Relaxed structures: amorphous SiO2/HfO2 with an oxide layer of 50% Ag and 50% La

Each slab has the added oxide between SiO2 below and HfO2 above. Learned potentials melted, quenched and relaxed it. DFT then relaxed only its middle, for up to 12 steps.

A slab (Ag4Hf24La4O104Si24), relaxed in r2SCAN:
160
Lattice="10.5 0 0 0 10.5 0 0 0 30" pbc="T T F"
O 8.882 0.385 5.476
O 0.942 1.291 5.569
O 3.593 0.827 5.703
O 0.524 9.231 5.698
O 6.196 0.616 5.788
O 0.556 6.672 5.93
Si 10.387 0.167 6.056
O 2.601 3.229 6.211
Si 7.65 1.052 6.321
Si 2.325 1.642 6.312
O 7.774 2.646 6.268
O 9.667 4.363 6.427
O 2.803 8.039 6.435
O 5.389 7.23 6.618
Si 1.197 8.036 6.551
Si 4.857 0.524 6.686
O 7.023 5.058 6.691
Si 8.195 3.984 7.048
O 4.294 5.002 7.022
Si 0.125 5.529 6.996
Si 5.708 5.776 7.279
Si 4.173 8.086 7.295
Si 2.924 4.26 7.426
O 4.696 9.592 7.388
O 10.269 0.291 7.666
O 1.544 5.079 7.656
O 7.701 0.554 7.873
O 2.305 1.253 7.915
O 4.858 1.587 7.944
O 9.619 6.216 8.09
O 0.794 8.129 8.148
O 8.339 3.732 8.644
O 8.791 8.791 8.57
Si 8.999 10.402 8.576
Si 3.509 1.893 8.822
O 3.242 3.494 8.831
O 3.883 7.493 8.789
Si 9.894 7.629 8.826
O 5.988 5.991 8.867
Si 4.87 6.71 9.845
O 9.302 0.384 10.077
Si 8.314 3.927 10.233
O 3.264 1.339 10.297
O 10.346 7.44 10.352
O 3.904 5.655 10.63
O 8.702 5.386 10.797
O 9.43 2.89 10.854
O 6.878 3.581 10.904
O 5.621 7.596 10.924
Si 9.108 1.346 11.354
O 1.3 5.467 11.578
Si 3.53 2.044 11.722
Si 0.608 7.012 11.716
Si 2.924 5.205 11.804
O 7.591 1.296 11.913
O 5.086 2.029 11.905
O 2.839 3.53 11.857
O 7.722 8.884 11.911
Ag 1.078 9.988 12.003
Si 6.586 2.558 12.148
Si 6.548 7.913 12.242
O 1.743 7.943 12.3
Si 8.637 5.756 12.386
O 10.165 1.144 12.56
O 9.824 6.826 12.747
O 2.748 1.177 12.824
O 7.192 6.409 12.767
La 0.595 3.305 13.283
O 9.102 4.521 13.334
O 3.372 5.695 13.273
O 5.488 8.299 13.433
Ag 9.035 9.547 13.519
O 6.671 3.114 13.636
Ag 5.767 5.211 14.391
Si 2.912 0.9 14.466
O 4.507 1.028 14.795
O 1.224 5.179 14.751
O 2.749 9.832 14.81
Si 2.793 5.693 14.856
Hf 4.932 9.383 14.937
O 1.738 1.904 14.964
O 6.793 10.184 15.185
O 8.98 8.347 15.414
La 9.405 6.005 15.517
O 3.729 4.531 15.55
O 3.049 7.121 15.602
La 6.604 2.023 15.675
O 7.423 4.917 16.021
La 0.789 8.925 16.282
O 5.466 8.44 16.619
Ag 0.543 1.892 16.677
Hf 7.628 9.173 16.834
O 5.002 2.449 17.247
O 0.301 6.893 17.201
O 9.38 9.873 17.499
Hf 3.924 4.138 17.556
Hf 3.932 7.418 17.622
O 9.515 4.638 17.748
O 2.68 9.065 17.68
O 6.775 0.433 17.754
O 5.255 5.775 17.797
O 8.001 7.314 17.769
O 2.127 3.288 17.858
Hf 7.183 5.419 17.918
O 2.757 5.822 17.925
O 9.728 1.869 18.281
Hf 0.909 5.22 18.378
O 7.044 3.474 18.512
Hf 5.909 1.75 18.938
Hf 9.639 0.16 19.424
Hf 9.059 3.423 19.383
Hf 9.395 7.431 19.479
O 0.399 8.911 19.463
O 3.984 0.535 19.64
O 4.087 3.522 19.581
O 3.825 7.78 19.616
Hf 2.426 9.457 19.632
O 1.251 0.713 19.669
Hf 2.213 2.448 19.767
O 8.151 5.585 19.833
O 7.905 1.686 19.945
O 0.63 3.636 19.858
O 0.448 6.277 19.875
O 8.199 9.139 19.9
O 5.646 2.072 21.037
O 5.679 5.627 20.978
O 5.624 9.098 21.134
O 9.23 0.333 21.507
O 8.987 3.701 21.475
O 9.04 7.347 21.529
O 3.132 2.202 21.62
Hf 4.65 3.95 21.622
Hf 4.628 7.296 21.563
O 3.104 9.224 21.594
Hf 4.694 0.303 21.676
O 3.284 5.578 21.672
Hf 7.571 2.092 21.906
Hf 7.57 5.595 21.905
Hf 7.571 9.093 21.909
O 6.68 0.342 22.531
O 6.682 3.843 22.523
O 6.68 7.343 22.532
O 0.656 2.083 22.562
O 0.655 5.588 22.565
O 0.654 9.087 22.573
Hf 10.092 0.341 23.278
Hf 10.094 3.841 23.265
Hf 10.092 7.341 23.274
O 3.735 3.843 23.45
O 3.733 0.339 23.451
Hf 2.406 2.088 23.498
Hf 2.407 5.589 23.5
O 3.737 7.341 23.462
Hf 2.407 9.086 23.504
O 8.878 2.09 23.625
O 8.876 5.585 23.621
O 8.876 9.087 23.631
O 1.367 0.341 24.347
O 1.367 3.836 24.338
O 1.366 7.335 24.345

A slab (Ag4Hf24La4O104Si24), relaxed in r2SCAN:
160
Lattice="10.5 0 0 0 10.5 0 0 0 29" pbc="T T F"
O 8.595 2.858 5.19
O 0.786 3.398 5.367
O 10.207 0.818 5.455
O 5.875 2.416 5.512
O 2.65 5.409 5.529
O 3.262 2.797 5.665
O 3.583 8.041 5.739
O 1.741 9.798 5.731
Si 10.053 2.413 5.793
O 4.184 0.282 5.951
Si 7.246 3.088 6.092
Si 2.167 3.931 6.07
O 9.866 8.601 6.149
Si 4.482 1.883 6.196
O 5.073 6.066 6.303
Si 3.532 6.531 6.343
O 7.477 7.368 6.34
Si 3.209 9.513 6.326
Si 0.245 10.005 6.265
O 7.181 4.684 6.374
Si 6.567 6.095 6.877
Si 8.673 8.107 7.173
O 10.048 2.59 7.403
O 7.49 2.323 7.501
O 2.063 4.099 7.704
O 4.572 2.184 7.785
O 2.935 6.519 7.863
O 3.147 9.309 7.928
O 0.291 10.341 7.855
O 8.343 9.506 7.967
Si 8.811 2.454 8.423
O 8.938 7.068 8.442
O 6.499 6.269 8.498
O 5.424 0.061 8.799
Si 2.335 5.307 8.775
Si 9.527 10.202 8.865
Si 4.837 1.57 9.225
Si 3.987 9.905 9.219
O 8.999 1.146 9.346
O 8.951 3.768 9.286
Ag 5.729 4.442 9.516
O 0.977 5.732 9.548
Si 7.73 6.726 9.517
O 3.338 0.867 9.686
O 3.345 4.835 9.962
O 9.912 9.338 10.146
O 5.515 2.514 10.248
O 7.192 7.893 10.488
O 7.94 5.544 10.584
O 4.369 9.19 10.643
Si 8.706 4.134 10.829
Si 0.6 5.756 11.133
Ag 1.845 0.719 11.543
O 7.966 2.937 11.537
O 10.367 7.14 11.462
O 6.513 0.478 11.595
O 10.103 4.532 11.554
Si 3.442 5.042 11.616
Si 10.018 8.728 11.646
Si 5.219 10.007 11.842
O 1.928 5.543 12.021
O 4.533 6.108 12.011
Si 7.257 7.911 12.14
O 3.746 3.614 12.344
Si 7.289 1.724 12.427
O 8.599 8.758 12.44
O 0.593 9.509 12.496
O 4.126 0.319 12.687
O 5.916 8.76 12.687
O 7.141 6.598 13.012
O 6.125 2.518 13.236
Ag 2.106 8.313 13.305
O 8.418 1.147 13.389
Si 4.735 3.249 13.603
O 1.852 0.859 13.921
Hf 5.298 6.469 13.954
Si 3.417 0.732 14.152
O 5.093 4.566 14.451
O 3.576 7.407 14.45
Ag 6.858 9.985 14.504
O 4.003 2.201 14.598
La 10.222 0.643 15.079
O 4.012 10.139 15.156
La 10.197 4.916 15.41
O 0.326 2.777 15.642
O 5.962 7.124 15.676
Hf 3.295 8.533 16.105
O 7.874 0.303 16.181
O 8.016 4.809 16.185
O 1.356 6.288 16.19
O 1.563 9.526 16.234
La 6.592 2.8 16.898
Hf 7.05 6.293 17.132
O 8.244 7.976 17.088
O 4.802 8.943 17.355
Hf 6.844 9.581 17.485
O 10.466 0.769 17.689
O 5.706 4.824 17.726
La 1.578 2.718 17.756
O 0 4.636 17.758
O 5.9 0.877 17.892
O 3.876 2.734 18.002
Hf 1.256 6.325 18.154
O 0.017 8.001 18.165
Hf 1.192 9.683 18.242
O 2.679 7.945 18.281
O 2.609 0.496 18.747
O 8.246 2.73 18.701
O 2.555 4.914 18.741
O 6.534 7.848 18.725
O 8.128 5.94 18.946
O 8.109 9.892 19.067
Hf 4.446 1.126 19.245
Hf 4.411 4.427 19.23
Hf 8.841 7.863 19.228
Hf 4.589 8.063 19.269
Hf 9.287 1.039 19.358
Hf 9.323 4.397 19.383
O 0.1 2.712 19.829
O 5.398 2.792 19.942
O 0.005 6.16 19.889
O 4.995 6.23 19.914
O 5.184 9.822 19.922
O 0.076 9.928 19.922
O 4.064 1.015 21.508
O 9.315 1.021 21.502
O 4.061 4.519 21.506
O 9.309 4.521 21.503
O 4.063 8.019 21.509
O 9.312 8.012 21.506
O 1.34 1.014 21.704
O 6.592 1.015 21.695
O 1.338 4.515 21.708
O 6.588 4.515 21.696
O 1.34 8.009 21.707
O 6.59 8.016 21.697
Hf 0.226 2.764 21.99
Hf 5.474 2.764 21.987
Hf 0.224 6.262 21.996
Hf 5.474 6.265 21.986
Hf 0.227 9.762 21.989
Hf 5.473 9.765 21.99
Hf 2.811 1.012 23.093
Hf 8.061 1.015 23.085
Hf 2.812 4.513 23.094
Hf 8.058 4.514 23.087
Hf 2.812 8.011 23.096
Hf 8.059 8.014 23.088
O 1.663 2.763 23.52
O 4.104 2.764 23.459
O 6.911 2.765 23.513
O 9.352 2.767 23.458
O 1.665 6.262 23.526
O 4.107 6.265 23.462
O 6.912 6.265 23.511
O 9.353 6.264 23.467
O 1.663 9.761 23.519
O 4.105 9.767 23.465
O 6.913 9.765 23.514
O 9.353 9.768 23.456

A slab (Ag4Hf24La4O104Si24), relaxed in r2SCAN:
160
Lattice="10.5 0 0 0 10.5 0 0 0 29" pbc="T T F"
O 7.322 1.73 5.344
O 6.641 9.567 5.424
O 9.236 10.458 5.452
O 7.495 7.1 5.61
O 0.609 8.67 5.569
O 7.77 4.581 5.662
O 1.306 0.767 5.812
Si 7.697 0.242 5.896
O 10.034 6.24 5.875
O 4.83 7.526 6.011
O 2.22 6.694 6.069
Si 0.179 10.134 6.107
Si 6.352 8.117 6.156
O 3.028 2.708 6.283
Si 7.357 3.101 6.25
Si 8.454 5.959 6.252
O 4.219 4.967 6.372
Si 0.727 7.261 6.37
Si 3.73 6.478 6.636
O 5.844 3.1 6.868
Si 1.938 1.7 6.984
Si 4.263 3.494 7.039
O 8.655 2.882 7.179
O 7.672 0.173 7.53
O 6.643 8.289 7.738
O 0.143 10.117 7.737
O 0.671 2.4 7.785
O 8.443 6.073 7.885
O 0.541 7.594 7.97
O 2.887 0.908 8.071
O 3.634 6.554 8.233
Si 9.725 2.888 8.366
Si 7.491 9.409 8.539
O 3.903 3.24 8.631
Si 0.024 8.908 8.818
O 10.012 4.357 9.001
O 8.913 8.838 9.046
Si 3.393 1.808 9.332
Si 8.827 5.431 9.292
O 4.386 8.791 9.439
O 9.274 2.007 9.644
Si 4.35 7.176 9.553
O 5.814 6.497 9.739
O 4.712 0.966 9.841
O 6.729 9.931 9.85
Ag 6.952 2.111 10.031
O 7.574 4.656 9.992
O 0.8 9.134 10.215
Si 5.158 9.942 10.305
O 2.197 1.993 10.372
O 9.25 6.54 10.373
Si 6.383 5.438 10.835
O 3.619 6.776 10.935
O 5.337 4.232 11.147
O 1.14 6.233 11.13
La 0.237 2.349 11.401
Si 10.176 6.576 11.681
Si 0.65 9.339 11.847
O 2.793 4.412 11.866
Si 2.553 6.02 11.858
O 5.061 9.695 11.857
O 0.048 0.268 12.222
Si 4.236 3.744 12.232
O 6.81 6.122 12.209
O 4.178 2.187 12.251
O 10.184 8.063 12.34
O 9.854 5.396 12.739
O 2.074 9.173 12.653
O 8.563 3.123 12.861
O 2.623 6.548 13.374
La 4.182 0.425 13.514
O 4.636 4.309 13.725
Si 9.117 4.337 13.751
Ag 7.499 1.591 13.919
La 6.052 6.306 14.312
Hf 2.47 8.258 14.391
O 10.322 3.669 14.669
O 6.239 0.157 14.829
O 8.212 5.213 14.766
Ag 9.499 7.15 14.924
O 4.479 8.253 14.933
O 2.547 10.211 15.245
O 4.165 2.147 15.296
Si 4.45 3.755 15.321
O 0.725 8.396 15.306
O 9.53 1.199 15.65
O 1.379 1.874 15.845
O 7.279 7.945 15.846
Si 10.422 2.571 15.851
O 3.096 4.428 15.921
O 5.826 4.437 15.881
Hf 0.619 10.298 16.035
Hf 5.757 9.335 16.09
Hf 3.091 1.418 17.032
O 9.927 3.227 17.273
La 7.944 4.781 17.337
O 9.734 9.61 17.438
O 4.433 10.37 17.356
Ag 8.08 1.19 17.484
O 9.588 6.571 17.517
O 4.386 2.909 17.695
O 4.134 6.26 17.732
Hf 8.29 8.154 17.7
O 1.574 0.052 17.781
Hf 3.086 4.58 17.923
O 6.748 9.447 17.942
O 1.991 2.653 18.344
O 7.04 6.779 18.377
O 1.363 5.053 18.803
O 6.553 4.425 19.037
O 6.663 1.258 19.129
Hf 0.258 3.096 19.214
Hf 5.334 6.34 19.247
Hf 0.292 9.796 19.22
Hf 5.3 10.113 19.235
Hf 0.148 6.535 19.261
O 1.326 8.115 19.274
Hf 5.482 2.818 19.35
O 9.955 1.252 19.618
O 9.481 4.682 19.711
O 4.618 8.239 19.723
O 9.253 8.29 19.668
O 4.11 1.168 19.778
O 4.106 4.627 19.779
O 0.137 2.955 21.394
O 5.385 2.96 21.387
O 0.139 6.461 21.393
O 5.387 6.457 21.385
O 0.138 9.957 21.398
O 5.387 9.957 21.387
O 2.856 2.958 21.579
O 8.111 2.959 21.587
O 2.861 6.459 21.587
O 8.109 6.461 21.582
O 2.86 9.961 21.58
O 8.113 9.958 21.587
Hf 3.976 1.21 21.866
Hf 9.228 1.209 21.879
Hf 3.973 4.708 21.869
Hf 9.224 4.712 21.872
Hf 3.976 8.21 21.867
Hf 9.228 8.209 21.878
Hf 1.39 2.957 22.977
Hf 6.637 2.958 22.973
Hf 1.39 6.458 22.977
Hf 6.637 6.458 22.972
Hf 1.395 9.958 22.978
Hf 6.64 9.957 22.973
O 5.344 1.211 23.34
O 0.092 4.713 23.345
O 5.34 4.709 23.344
O 5.344 8.21 23.341
O 0.096 1.21 23.355
O 2.539 1.209 23.396
O 7.785 1.208 23.4
O 2.534 4.705 23.397
O 7.782 4.711 23.396
O 0.098 8.207 23.352
O 2.54 8.212 23.396
O 7.786 8.206 23.4

A slab (Ag4Hf24La4O104Si24), relaxed in r2SCAN:
160
Lattice="10.5 0 0 0 10.5 0 0 0 29" pbc="T T F"
O 2.17 0.05 5.242
O 9.89 1.242 5.201
O 4.675 0.869 5.267
O 7.197 1.579 5.444
O 4.207 8.718 5.603
O 5.341 3.475 5.722
Si 0.76 0.581 5.894
Si 3.661 10.243 5.872
Si 5.706 1.906 5.987
O 4.379 6.017 5.981
O 2.787 3.875 6.083
Si 8.631 1.666 6.194
Si 4.265 4.461 6.436
Si 4.683 7.5 6.594
O 0.191 9.733 6.601
O 1.183 1.843 6.82
O 8.65 3.185 6.783
O 0.354 4.46 6.752
O 6.298 7.531 6.855
Si 1.56 3.396 7.031
O 8.454 5.859 7.158
O 8.646 0.603 7.437
Si 9.352 4.511 7.387
O 3.704 10.429 7.497
O 5.608 1.663 7.604
Si 7.62 7.162 7.742
O 8.622 8.437 7.739
Si 9.533 9.768 7.743
O 3.813 7.754 7.95
O 4.452 4.374 8.06
Si 4.726 0.668 8.527
O 2.054 3.38 8.576
O 9.582 4.357 8.983
O 10.343 9.961 9.11
Si 3.282 4.274 9.223
O 7.021 6.732 9.165
O 5.645 9.983 9.235
O 2.804 5.805 9.425
Si 3.283 7.329 9.382
O 3.888 1.337 9.713
O 2.058 8.195 9.945
O 0.149 6.538 10.149
O 4.546 7.685 10.331
Si 9.763 5.215 10.357
Si 5.377 9.064 10.559
Si 0.235 10.291 10.629
O 3.731 3.834 10.712
Si 7.019 6.712 10.778
O 1.766 0.295 10.859
Si 3.318 0.679 11.1
O 9.628 0.842 11.137
O 8.417 5.848 11.087
Si 1.02 7.574 11.058
O 6.788 8.38 11.112
O 10.468 4.155 11.325
O 0.08 8.875 11.447
O 4.378 9.972 11.492
O 6.016 5.892 11.687
O 3.41 1.772 12.267
Si 3.545 3.398 12.285
O 1.695 6.962 12.357
Si 9.258 1.479 12.594
O 8.029 2.525 12.643
Ag 4.126 6.587 12.701
Si 0.495 3.768 12.807
Ag 8.509 8.662 12.845
O 2.121 3.983 12.878
O 0.156 2.205 13.063
O 4.697 3.824 13.314
La 7.187 4.712 13.377
O 8.929 0.26 13.604
O 10.266 4.699 13.891
O 8.104 6.759 13.988
Ag 6.942 1.692 14.398
La 1.385 6.368 14.69
O 3.813 6.424 14.944
O 10.181 7.899 15.241
Si 8.706 7.193 15.422
O 6.402 4.742 15.605
Ag 10.178 3.365 15.738
La 4.313 3.798 15.829
La 9.683 10.248 15.766
O 7.861 8.446 16.038
O 5.886 1.757 16.14
O 0.815 1.367 16.151
O 1.965 4.673 16.22
Si 3.897 7.273 16.329
O 8.764 5.988 16.514
O 2.455 8.083 16.454
O 5.127 8.236 16.588
Hf 7.272 4.918 17.427
O 3.814 6.118 17.532
O 8.156 0.045 17.623
O 8.217 3.067 17.628
Hf 6.805 8.611 17.721
Hf 6.712 1.594 17.935
O 0.255 10.059 17.94
Hf 1.407 1.499 17.994
O 5.651 3.564 17.956
O 0.364 3.336 18.074
O 0.732 6.715 18.102
O 5.691 10.276 18.06
O 2.948 2.893 18.167
Hf 1.754 4.881 18.215
O 6.404 6.618 18.173
Hf 1.68 8.597 18.292
O 2.739 0.018 18.49
O 8.477 8.352 19.082
O 8.475 5.096 19.222
Hf 9.383 3.238 19.436
Hf 4.688 6.613 19.398
O 3.274 8.208 19.387
Hf 9.335 10.273 19.419
Hf 4.405 3.422 19.526
Hf 9.696 6.704 19.485
Hf 4.398 10.04 19.507
O 8.226 1.51 19.691
O 3.168 5.059 19.667
O 0.327 1.415 19.822
O 5.299 1.523 19.815
O 5.702 8.455 19.916
O 0.392 4.964 19.983
O 0.399 8.492 19.98
O 5.679 4.948 20.055
O 4.455 3.214 21.593
O 9.706 3.207 21.589
O 4.448 6.723 21.597
O 9.7 6.718 21.59
O 4.446 10.221 21.594
O 9.696 10.218 21.587
O 1.733 3.215 21.781
O 6.982 3.216 21.781
O 1.726 6.717 21.788
O 6.974 6.718 21.791
O 1.724 10.218 21.788
O 6.974 10.217 21.789
Hf 0.611 1.467 22.073
Hf 5.861 1.468 22.076
Hf 0.617 4.963 22.072
Hf 5.866 4.965 22.077
Hf 0.611 8.468 22.074
Hf 5.859 8.469 22.082
Hf 3.199 3.215 23.175
Hf 8.45 3.212 23.172
Hf 3.197 6.718 23.179
Hf 8.449 6.715 23.174
Hf 3.195 10.219 23.178
Hf 8.447 10.216 23.174
O 9.74 1.462 23.547
O 4.493 4.966 23.546
O 9.744 4.962 23.54
O 9.74 8.467 23.544
O 2.047 1.471 23.603
O 4.49 1.468 23.55
O 7.299 1.469 23.602
O 2.053 4.965 23.601
O 7.305 4.964 23.602
O 2.047 8.468 23.601
O 4.488 8.473 23.554
O 7.3 8.467 23.604

A slab (Ag4Hf24La4O104Si24), relaxed in r2SCAN:
160
Lattice="10.5 0 0 0 10.5 0 0 0 29" pbc="T T F"
O 2.688 8.373 5.198
O 5.634 8.903 5.237
O 8.114 7.74 5.295
O 8.917 5.226 5.53
O 0.233 7.231 5.519
O 9.83 2.774 5.742
O 7.098 3.295 5.946
O 2.514 5.866 5.867
Si 4.132 8.754 5.899
O 1.936 1.716 6.018
Si 9.237 6.753 5.958
Si 1.753 7.309 6.045
Si 7.04 8.724 6.042
O 4.581 2.198 6.207
Si 8.638 3.799 6.243
O 4.945 4.82 6.188
O 7.721 10.191 6.261
O 3.812 10.216 6.507
O 10.269 0.332 6.614
Si 0.407 1.832 6.569
Si 5.612 3.394 6.611
Si 3.354 1.25 6.719
Si 3.883 5.871 6.763
O 4.424 7.41 6.788
Si 8.854 0.055 7.373
O 9.16 6.843 7.581
O 6.888 8.104 7.563
O 1.863 7.658 7.665
O 8.757 3.938 7.87
O 0.353 2.418 8.108
O 8.46 1.379 8.223
O 5.71 3.415 8.216
O 3.043 1.366 8.287
O 3.432 5.638 8.318
Si 8.254 7.881 8.435
O 9.001 9.326 8.418
Si 9.342 2.672 8.701
Si 2.546 6.866 8.943
O 3.623 7.852 9.705
O 4.743 0.385 9.813
Si 5.257 3.586 9.774
Si 3.379 1.276 9.852
O 7.904 7.336 9.882
O 1.565 6.289 10.071
O 3.867 2.827 10.185
O 9.488 2.997 10.256
O 6.78 9.626 10.835
O 2.28 0.626 10.869
Si 7.157 8.076 11.114
Si 4.215 7.903 11.226
Si 5.432 10.469 11.24
O 5.739 7.268 11.351
Ag 6.613 3.864 11.59
Si 1.655 6.468 11.683
Si 9.643 2.724 11.87
O 4.402 9.361 11.894
O 0.125 9.606 11.988
O 0.261 7.096 12.118
O 3.023 7.247 12.101
Si 1.252 0.322 12.157
O 5.564 1.236 12.202
O 0.38 1.707 12.168
O 8.283 8.096 12.27
O 8.176 2.309 12.369
O 1.859 5.103 12.508
O 10.018 4.09 12.696
Si 9.861 8.321 12.672
O 1.994 0.115 13.621
Si 0.738 4.663 13.608
O 5.949 4.101 13.816
La 6.715 1.79 14.06
Ag 3.749 3.971 14.195
O 9.681 8.306 14.261
O 1.546 3.589 14.556
O 0.133 5.771 14.613
O 6.218 6.586 14.73
O 4.438 0.758 14.928
Ag 3.37 9.547 14.906
O 2.176 7.948 15.022
Si 6.329 5.011 15.127
Ag 3.915 6.518 15.131
O 7.77 10.489 15.067
O 10.031 1.814 15.623
La 7.474 8.244 15.656
La 1.773 1.546 15.763
O 7.708 4.53 15.89
Hf 0.298 7.672 15.854
O 5.217 4.678 16.27
O 4.514 9.067 16.268
La 10.093 4.284 16.483
Hf 8.892 0.603 16.646
O 6.304 2.147 16.587
O 10.003 9.424 16.599
Hf 5.133 0.634 16.843
O 8.991 6.861 16.914
O 1.179 6.255 16.995
O 3.613 1.804 17.337
O 8.457 2.612 17.549
O 7.048 9.958 17.456
O 1.966 9.606 17.624
O 1.28 2.931 17.732
Hf 6.604 3.865 17.734
O 3.514 6.556 18.097
Hf 3.657 8.614 18.205
O 6.614 5.98 18.291
O 9.956 0.653 18.643
O 4.741 10.333 18.704
Hf 2.822 2.678 18.944
O 4.89 3.898 18.887
O 10.191 5.056 18.853
Hf 1.395 6.228 18.933
Hf 8.668 6.443 18.916
O 10.374 7.732 19.143
Hf 0.747 9.666 19.158
Hf 6.532 9.618 19.345
Hf 9.042 2.328 19.355
Hf 4.872 5.915 19.358
O 5.202 7.987 19.42
O 7.773 4.15 19.505
O 2.06 0.933 19.741
O 7.549 1.016 19.747
O 2.402 4.596 19.739
O 2.268 8.1 19.724
O 7.732 8.061 19.745
O 3.751 2.708 21.353
O 9.003 2.701 21.356
O 3.758 6.201 21.354
O 9.006 6.203 21.353
O 3.756 9.699 21.356
O 9.005 9.7 21.355
O 6.477 2.702 21.55
O 1.232 6.204 21.545
O 6.48 9.701 21.547
O 1.226 2.702 21.551
O 6.481 6.203 21.552
O 1.23 9.702 21.551
Hf 2.342 0.952 21.84
Hf 7.594 0.952 21.839
Hf 2.345 4.453 21.837
Hf 7.593 4.452 21.839
Hf 2.349 7.953 21.839
Hf 7.598 7.952 21.84
Hf 5.006 2.702 22.937
Hf 10.257 2.701 22.939
Hf 5.011 6.202 22.939
Hf 10.263 6.202 22.935
Hf 5.013 9.7 22.937
Hf 10.261 9.7 22.939
O 3.717 0.958 23.308
O 8.966 0.953 23.312
O 3.714 4.455 23.314
O 8.966 4.455 23.31
O 3.722 7.951 23.313
O 8.972 7.953 23.313
O 0.906 0.951 23.366
O 6.157 0.95 23.362
O 0.907 4.452 23.36
O 6.155 4.451 23.364
O 0.913 7.95 23.362
O 6.163 7.953 23.365

A slab (Ag4Hf24La4O104Si24), relaxed in r2SCAN:
160
Lattice="10.5 0 0 0 10.5 0 0 0 29" pbc="T T F"
O 8.064 9.692 5.168
O 6.904 7.275 5.409
O 8.141 2.042 5.609
O 1.685 6.778 5.679
O 9.667 7.594 5.683
O 1.143 9.414 5.673
O 4.306 6.373 5.805
Si 8.178 8.204 5.873
O 1.596 1.596 5.987
O 2.412 4.269 6.047
Si 8.206 0.493 6.163
Si 0.683 7.931 6.207
Si 2.838 5.842 6.332
O 10.346 3.455 6.362
Si 5.647 7.048 6.461
Si 0.858 0.258 6.555
Si 1.409 3.101 6.62
O 9.749 0.4 6.677
Si 8.802 3.103 6.686
O 8.108 4.556 6.861
O 5.395 8.51 7.191
O 6.993 0.261 7.257
O 7.948 8.412 7.494
O 6.148 6.028 7.609
O 0.767 7.976 7.837
O 2.857 6.079 7.927
Si 6.639 9.309 7.926
O 8.52 2.298 8.082
O 1.36 10.481 8.078
O 1.627 2.932 8.207
Si 7.375 5.182 8.178
Si 0.899 9.18 8.928
O 6.852 3.969 9.112
O 8.258 6.133 9.148
Si 7.477 2.502 9.328
O 6.165 1.565 9.41
Si 2.935 5.83 9.514
O 6.282 9.488 9.486
O 9.955 9.367 9.619
Si 1.885 3.128 9.774
O 3.078 4.247 9.885
O 1.424 6.229 10.077
O 1.988 8.905 10.108
O 4.205 6.616 10.201
Si 5.805 0.295 10.351
O 0.511 3.775 10.391
O 2.219 1.779 10.562
O 4.268 0.241 10.747
O 8.27 2.303 10.741
Si 8.138 6.434 10.739
Si 0.5 5.256 11.034
O 8.3 8.003 11.121
Si 9.496 9.084 11.142
O 6.653 5.973 11.28
O 9.47 5.698 11.355
Si 5.127 6.549 11.573
O 6.681 0.448 11.702
Si 3.169 1.029 11.673
Si 1.802 8.851 11.725
O 9.205 0.016 11.79
Si 8.107 1.183 11.915
O 0.239 8.516 12.013
O 2.26 10.286 12.342
O 1.397 5.214 12.384
O 5.381 7.932 12.366
O 4.148 5.59 12.525
O 2.573 7.66 12.502
O 3.676 2.019 12.794
Si 2.624 6.103 12.942
O 8.267 1.732 13.421
Si 5.579 8.692 13.833
O 4.89 10.126 13.857
O 7.163 8.711 14.233
Ag 10.414 1.579 14.287
Ag 8.615 3.636 14.338
Ag 6.355 1.348 14.484
O 2.504 5.775 14.505
La 3.555 3.406 14.747
O 4.758 7.807 14.969
O 1.793 1.861 15.11
O 9.608 5.258 15.1
La 3.056 10.464 15.321
La 7.948 6.714 15.38
Ag 8.394 10.045 15.575
O 6.408 5.143 15.681
O 1.923 8.462 15.745
O 4.812 1.827 15.972
Hf 3.217 6.958 15.969
O 3.846 4.823 16.567
La 0.262 4.927 17.046
O 9.609 7.158 17.234
O 9.434 2.911 17.411
O 9.707 10.302 17.385
Hf 5.676 5.139 17.515
O 4.394 10.104 17.531
O 1.688 3.085 17.639
O 1.833 6.799 17.622
O 4.448 7.045 17.615
O 6.949 6.959 17.626
O 6.949 10.229 17.612
O 1.716 10.412 17.632
O 6.564 3.254 17.749
Hf 5.687 1.405 17.771
Hf 0.51 8.571 17.802
Hf 0.363 1.543 17.994
Hf 5.658 8.597 18.174
O 4.143 1.707 19.007
O 9.39 5.039 18.969
Hf 8.202 3.307 19.062
Hf 8.399 6.778 19.104
Hf 2.9 3.409 19.191
O 4.232 4.942 19.154
Hf 3.087 6.687 19.228
Hf 3.047 10.317 19.158
Hf 8.383 10.295 19.166
O 9.547 8.573 19.316
O 9.49 1.492 19.478
O 6.965 5.116 19.535
O 1.705 8.576 19.516
O 6.946 1.462 19.559
O 4.242 8.579 19.578
O 1.681 1.51 19.657
O 1.736 5.077 19.655
O 7.006 8.59 19.659
O 2.851 3.306 21.266
O 8.107 3.302 21.274
O 2.856 6.801 21.266
O 8.106 6.796 21.271
O 2.851 10.299 21.265
O 8.101 10.305 21.273
O 0.327 3.306 21.47
O 5.576 3.302 21.459
O 0.328 6.805 21.463
O 5.579 6.802 21.468
O 0.321 10.302 21.458
O 5.575 10.304 21.468
Hf 1.437 1.552 21.746
Hf 1.441 8.555 21.748
Hf 6.691 1.554 21.757
Hf 1.442 5.056 21.751
Hf 6.693 5.051 21.754
Hf 6.689 8.553 21.754
Hf 4.103 3.301 22.85
Hf 9.355 3.303 22.861
Hf 4.103 6.801 22.854
Hf 9.356 6.802 22.856
Hf 4.1 10.302 22.853
Hf 9.355 10.301 22.855
O 2.804 1.552 23.219
O 8.057 1.556 23.233
O 2.806 5.057 23.229
O 8.058 5.052 23.232
O 2.808 8.554 23.223
O 8.06 8.552 23.224
O -0.001 1.548 23.274
O 5.246 1.556 23.278
O 5.248 5.048 23.273
O 0.001 5.057 23.279
O 0.002 8.555 23.276
O 5.249 8.551 23.279
